Relaxed surfaces of Hf5ZrN6 (C2/m)

Miller indices refer to the conventional cell with roughly a = 5.6 Å, b = 9.7 Å, c = 5.6 Å, beta = 109.4°. A slab's termination, or an adsorbate's site, needn't be the most stable one. Unless it was free, the lattice is the bulk crystal's, which may come from another functional.

A (111) slab (15 Hf, 18 N and 3 Zr atoms), relaxed in RPBE:
36
Lattice="5.6114 0 0 1.8706 8.3645 0 0 0 23.221" pbc="T T F"
N 3.641 1.627 7.539
N 1.803 5.826 7.515
Hf 2.735 3.76 7.665
Hf 6.49 7.898 7.656
N 1.029 2.94 8.546
Hf 1.947 0.87 8.608
Zr 5.662 5.045 8.608
N 4.748 7.175 8.557
Hf 4.756 2.138 9.4
Hf 2.888 6.301 9.42
N 7.45 8.346 9.529
N 3.692 4.164 9.578
N 2.858 1.276 10.524
Hf 1.881 3.347 10.636
N 6.575 5.453 10.57
Hf 5.626 7.539 10.641
Zr 0.935 0.418 11.61
N 5.59 2.537 11.606
Hf 4.676 4.6 11.61
N 3.763 6.663 11.615
Hf 3.727 1.661 12.58
Hf 1.86 5.853 12.585
N 2.778 3.748 12.651
N 6.495 7.925 12.697
N 5.661 5.037 13.643
N 1.903 0.854 13.692
Hf 0.854 2.899 13.801
Hf 4.597 7.063 13.821
Zr 3.691 4.156 14.613
Hf 7.406 8.331 14.613
N 4.605 2.025 14.664
N 2.712 6.26 14.675
Hf 2.863 1.303 15.565
Hf 6.618 5.441 15.556
N 1.938 3.374 15.706
N 5.712 7.573 15.682

A (111) slab with CO added as an adsorbate (1 C, 15 Hf, 18 N, 1 O and 3 Zr atoms), relaxed in RPBE with the first 20 atoms held:
38
Lattice="5.6114 0 0 1.8706 8.3645 0 0 0 23.221" pbc="T T F"
N 3.641 1.627 6.289
N 1.803 5.826 6.265
Hf 2.735 3.76 6.415
Hf 6.49 7.898 6.406
N 1.029 2.94 7.296
N 4.748 7.175 7.307
Hf 1.947 0.87 7.358
Zr 5.662 5.045 7.358
Hf 4.756 2.138 8.15
Hf 2.888 6.301 8.17
N 3.692 4.164 8.328
N 7.45 8.346 8.279
N 2.858 1.276 9.274
N 6.575 5.453 9.32
Hf 1.881 3.347 9.386
Hf 5.626 7.539 9.391
Zr 0.935 0.418 10.36
N 5.59 2.537 10.356
Hf 4.676 4.6 10.36
N 3.763 6.663 10.365
Hf 3.723 1.687 11.327
N 2.797 3.751 11.398
Hf 1.88 5.825 11.355
N 6.52 7.93 11.441
N 5.664 5.033 12.417
N 1.926 0.863 12.468
Hf 0.899 2.927 12.527
Hf 4.652 7.072 12.575
Hf 7.439 8.315 13.336
N 4.628 2.028 13.371
N 2.742 6.31 13.385
Zr 3.813 4.248 13.585
Hf 2.918 1.34 14.31
N 1.935 3.306 14.34
Hf 6.593 5.402 14.446
N 5.736 7.667 14.381
C 4.706 4.679 15.481
O 5.566 5.044 16.328

A (111) slab with CO added as an adsorbate (1 C, 15 Hf, 18 N, 1 O and 3 Zr atoms), relaxed in RPBE with the first 20 atoms held:
38
Lattice="5.6114 0 0 1.8706 8.3645 0 0 0 23.221" pbc="T T F"
N 3.641 1.627 6.289
N 1.803 5.826 6.265
Hf 2.735 3.76 6.415
Hf 6.49 7.898 6.406
N 1.029 2.94 7.296
N 4.748 7.175 7.307
Hf 1.947 0.87 7.358
Zr 5.662 5.045 7.358
Hf 4.756 2.138 8.15
Hf 2.888 6.301 8.17
N 3.692 4.164 8.328
N 7.45 8.346 8.279
N 2.858 1.276 9.274
N 6.575 5.453 9.32
Hf 1.881 3.347 9.386
Hf 5.626 7.539 9.391
Zr 0.935 0.418 10.36
N 5.59 2.537 10.356
Hf 4.676 4.6 10.36
N 3.763 6.663 10.365
Hf 1.855 5.891 11.337
Hf 3.749 1.631 11.36
N 2.802 3.755 11.405
N 6.511 7.933 11.431
N 1.91 0.853 12.445
N 5.682 5.045 12.419
Hf 4.647 7.116 12.528
Hf 0.916 2.896 12.578
Zr 3.721 4.138 13.35
N 4.637 2.075 13.382
N 2.744 6.252 13.384
Hf 0.06 0.065 13.586
Hf 6.652 5.515 14.299
N 5.702 7.491 14.341
N 1.975 3.475 14.39
Hf 2.841 1.237 14.453
C 0.961 0.471 15.471
O 1.814 0.838 16.326

A (10-1) slab (25 Hf, 30 N and 5 Zr atoms), relaxed in r2SCAN:
60
Lattice="6.4158 0 0 0 9.6249 0 0 0 24.1495" pbc="T T F"
N 3.208 0 7.401
N 0.003 0 7.472
N 3.241 3.181 7.462
N 6.388 3.174 7.473
N 3.241 6.443 7.462
N 6.388 6.45 7.473
Zr 1.607 4.812 7.648
Hf 4.812 4.812 7.646
Hf 1.615 1.594 7.665
Hf 4.806 1.596 7.664
Hf 1.615 8.031 7.665
Hf 4.806 8.029 7.664
Hf 0.009 0 9.794
Zr 3.202 0 9.789
N 1.578 1.631 9.829
N 4.84 1.636 9.823
Hf 0.015 3.231 9.795
Hf 3.196 3.215 9.791
N 4.805 4.812 9.781
Hf 0.015 6.394 9.795
Hf 3.196 6.41 9.791
N 1.578 7.994 9.829
N 4.84 7.989 9.823
N 1.613 4.812 9.865
N 6.41 0 12.044
N 3.217 0 12.106
Hf 1.605 1.592 12.075
Hf 4.813 1.601 12.075
N 0.023 3.177 12.075
N 3.188 3.177 12.075
Hf 1.605 4.812 12.075
Zr 4.813 4.812 12.075
N 0.023 6.448 12.075
N 3.188 6.448 12.075
Hf 1.605 8.033 12.075
Hf 4.813 8.024 12.075
N 1.633 1.631 14.32
N 4.787 1.636 14.326
N 1.598 4.812 14.285
N 1.633 7.994 14.32
N 4.787 7.989 14.326
Zr 0.009 0 14.36
Hf 3.202 0 14.355
Hf 0.015 3.215 14.358
Hf 3.196 3.231 14.355
N 4.822 4.812 14.368
Hf 0.015 6.41 14.358
Hf 3.196 6.394 14.355
Hf 1.596 1.594 16.484
Hf 4.821 1.596 16.485
Zr 1.604 4.812 16.502
Hf 4.815 4.812 16.504
Hf 1.596 8.031 16.484
Hf 4.821 8.029 16.485
N 0.003 0 16.748
N 3.207 0 16.677
N 3.239 3.174 16.677
N 6.386 3.181 16.687
N 6.386 6.443 16.687
N 3.239 6.45 16.677

A (131) slab (25 Hf, 30 N and 5 Zr atoms), relaxed in r2SCAN:
60
Lattice="7.1723 0 0 2.8641 8.6068 0 0 0 24.1567" pbc="T T F"
N 5.013 7.889 7.392
N 5.016 0.673 7.453
N 0.755 2.138 7.468
N 3.541 3.601 7.467
N 6.468 5.06 7.457
N 9.315 6.454 7.489
Hf 0.011 0.001 7.667
Hf 2.867 1.42 7.664
Zr 5.729 2.867 7.656
Hf 8.599 4.297 7.651
Hf 4.312 5.747 7.665
Hf 7.153 7.18 7.662
N 7.135 0.011 9.834
Hf 5.014 0.735 9.785
N 2.867 1.472 9.834
Hf 7.874 2.149 9.799
Hf 3.603 3.58 9.795
N 1.433 4.303 9.784
Hf 6.436 5.009 9.791
N 4.287 5.702 9.829
Hf 2.165 6.457 9.807
N 7.21 7.155 9.824
Zr 5.017 7.887 9.786
N 5.741 2.869 9.88
N 5.015 0.713 12.042
Hf 0 0 12.078
Hf 2.862 1.435 12.08
N 0.713 2.116 12.076
Hf 5.743 2.865 12.088
N 3.619 3.57 12.079
Zr 1.432 4.303 12.078
N 6.418 5.037 12.077
Hf 4.293 5.742 12.069
N 9.324 6.491 12.081
Hf 7.174 7.172 12.077
N 5.021 7.894 12.114
N 2.826 1.452 14.333
N 5.75 2.905 14.328
N 4.295 5.738 14.277
N 7.169 7.135 14.323
N 2.901 8.596 14.323
Zr 5.02 0.72 14.371
Hf 7.872 2.15 14.35
Hf 3.601 3.598 14.366
N 8.603 4.304 14.373
Hf 6.433 5.027 14.362
Hf 2.162 6.458 14.358
Hf 5.022 7.872 14.372
Hf 2.883 1.426 16.494
Hf 5.725 2.86 16.492
Hf 1.437 4.31 16.506
Zr 4.307 5.74 16.501
Hf 7.169 7.187 16.492
Hf 10.025 8.606 16.49
N 0.722 2.152 16.668
N 3.568 3.547 16.699
N 6.495 5.006 16.689
N 9.281 6.469 16.689
N 5.021 7.934 16.703
N 5.023 0.718 16.764
